Relaxed surfaces of SeSc2Lu2O6H2 (R-3m)

Miller indices refer to the conventional cell with roughly a = 3.6 Å, c = 42.5 Å. A slab's termination, or an adsorbate's site, needn't be the most stable one. Unless it was free, the lattice is the bulk crystal's, which may come from another functional.

A (0001) slab (2 H, 2 Lu, 6 O, 2 Sc and 1 Se atoms), relaxed in r2SCAN+rVV10:
13
Lattice="3.5785 0 0 -1.7892 3.099 0 0 0 29.0601" pbc="T T F"
H 0 0 7.642
O 0 0 8.6
Lu 0 2.066 9.882
O 1.789 1.033 10.489
O 0 2.066 12.124
Sc 1.789 1.033 12.63
Se 0 0 14.53
Sc 0 2.066 16.431
O 1.789 1.033 16.936
O 0 2.066 18.571
Lu 1.789 1.033 19.179
O 0 0 20.46
H 0 0 21.418

A (0001) slab (4 H, 4 Lu, 12 O, 4 Sc and 2 Se atoms), relaxed in r2SCAN+rVV10 with the first 14 atoms held:
26
Lattice="3.5785 0 0 -1.7892 3.099 0 0 0 43.3241" pbc="T T F"
Se 0 0 14.53
Sc 0 2.066 16.426
O 1.789 1.033 16.928
O 0 2.066 18.563
Lu 1.789 1.033 19.175
O 0 0 20.464
H 0 0 21.44
H 0 2.066 21.884
O 0 2.066 22.86
Lu 1.789 1.033 24.149
O 0 0 24.761
O 1.789 1.033 26.396
Sc 0 0 26.898
Se 0 2.066 28.794
H 0 0 7.642
O 0 0 8.6
Lu 0 2.066 9.882
O 1.789 1.033 10.489
O 0 2.066 12.124
Sc 1.789 1.033 12.63
Sc 1.789 1.033 30.695
O 0 0 31.2
O 1.789 1.033 32.835
Lu 0 0 33.443
O 0 2.066 34.724
H 0 2.066 35.682
